Relaxed structures from a DFT study of Bi on In's site in free-standing monolayer InSe

They can include metastable forms and reference structures, such as a clean host or a free molecule. Learned potentials proposed many of the starting structures, and made any amorphous part.

A slab (BiIn71Se72, charge -2), relaxed in rev-vdW-DF2:
144
Lattice="24.2958 0 0 -12.1479 21.0408 0 0 0 21" pbc="T T F"
Se -2.02 5.907 7.505
Se 4.054 9.372 7.542
Se 8.093 2.336 7.571
Se 12.148 2.336 7.562
Se 16.211 2.339 7.593
Se 0.007 2.387 7.584
Se 2.035 5.834 7.614
Se 6.086 5.839 7.554
Se 10.133 5.849 7.552
Se 14.179 5.848 7.556
Se 18.231 5.826 7.578
Se -4.057 9.366 7.558
Se 0.006 9.359 7.566
Se 8.11 9.366 7.556
Se 12.156 9.365 7.561
Se 16.2 9.36 7.568
Se -6.086 12.877 7.585
Se -2.035 12.869 7.576
Se 2.023 12.867 7.576
Se 6.077 12.879 7.562
Se 10.14 12.888 7.586
Se 14.168 12.884 7.594
Se -4.075 16.38 7.608
Se -0.011 16.372 7.586
Se 4.053 16.377 7.596
Se 8.111 16.393 7.63
Se -2.041 19.871 7.581
Se 2.02 19.871 7.579
Se 6.091 19.888 7.642
Se 4.029 2.316 7.69
Se 20.274 2.323 7.655
Se -8.135 16.404 7.679
Se 12.168 16.42 7.687
Se -10.132 19.896 7.657
Se -6.114 19.89 7.668
Se 10.12 19.903 7.66
In 10.119 3.507 8.845
In 4.063 7.028 8.84
In 8.101 7.017 8.837
In 12.157 7.02 8.841
In 16.216 7.009 8.847
In 6.074 10.533 8.836
In 10.132 10.54 8.849
In 8.088 0.01 8.889
In 12.138 -0.001 8.857
In 16.195 0.002 8.885
In 6.072 3.51 8.885
In 14.179 3.507 8.852
In 18.256 3.494 8.9
In -4.023 7.012 8.854
In -0.018 7.008 8.871
In -6.066 10.529 8.859
In -2.026 10.515 8.852
In 2.025 10.517 8.854
In 14.18 10.536 8.859
In -8.103 14.044 8.901
In -4.059 14.034 8.878
In -0.008 14.028 8.865
In 4.05 14.033 8.865
In 8.101 14.041 8.873
In 12.155 14.062 8.908
In -6.087 17.549 8.944
In -2.039 17.539 8.88
In 2.019 17.539 8.875
In 6.074 17.553 8.912
In 10.124 17.594 8.945
In 20.28 0.018 8.99
In 1.975 3.499 8.955
In -1.985 3.598 8.964
In -10.13 17.627 9.028
In -8.156 21.026 9.024
In -0.008 0.1 9.066
In 8.109 7.019 11.642
In 12.16 7.019 11.644
In 4.09 7.069 11.639
In 6.076 10.533 11.641
In 8.107 0.003 11.691
In 6.101 3.504 11.686
In 10.127 3.507 11.65
In 14.165 3.505 11.656
In 18.223 3.491 11.709
In -3.982 6.932 11.664
In -0.044 6.926 11.683
In 16.214 7.008 11.65
In -6.05 10.491 11.663
In -2.025 10.489 11.659
In 2.012 10.487 11.661
In 10.135 10.532 11.654
In 14.184 10.529 11.664
In -8.081 14.015 11.701
In -4.051 14.015 11.685
In -0.011 14.011 11.669
In 4.034 14.007 11.671
In 8.079 14.004 11.676
In 12.16 14.054 11.712
In -2.036 17.529 11.687
In 2.007 17.527 11.681
In 6.047 17.527 11.719
In -0.018 21.038 11.662
In 4.001 21.035 11.688
In 22.398 3.024 11.753
In 2.059 3.55 11.778
In -6.08 17.539 11.751
In 10.086 17.508 11.75
In -10.108 17.66 11.849
In -8.174 20.989 11.846
In 8.047 21.03 11.802
Bi 23.876 0.365 12.051
Se 12.141 2.34 12.946
Se -2.031 5.689 12.898
Se 6.101 5.872 12.943
Se 10.137 5.854 12.931
Se 14.174 5.851 12.936
Se 2.101 5.966 12.949
Se -4.038 9.307 12.937
Se -0.01 9.317 12.937
Se 16.2 9.345 12.945
Se 8.106 9.36 12.926
Se 12.154 9.35 12.941
Se 2.008 12.832 12.949
Se 16.151 2.338 12.968
Se 4.124 2.366 13.01
Se 8.139 2.351 12.974
Se 18.217 5.857 12.951
Se 4.075 9.391 12.953
Se -6.055 12.816 12.972
Se -2.025 12.831 12.955
Se 6.057 12.838 12.963
Se 10.12 12.849 12.963
Se 14.178 12.842 12.982
Se -8.073 16.308 13.013
Se -4.031 16.34 12.992
Se -0.012 16.345 12.964
Se 4.007 16.331 12.974
Se 8.04 16.292 12.995
Se 12.137 16.359 13.026
Se 5.941 19.838 13.022
Se -6.004 19.878 13.014
Se -2.012 19.866 12.973
Se 1.974 19.861 12.971
Se 20.129 2.322 13.104
Se 9.786 19.647 13.245
Se -9.896 19.76 13.351
Se 0.261 2.824 13.495
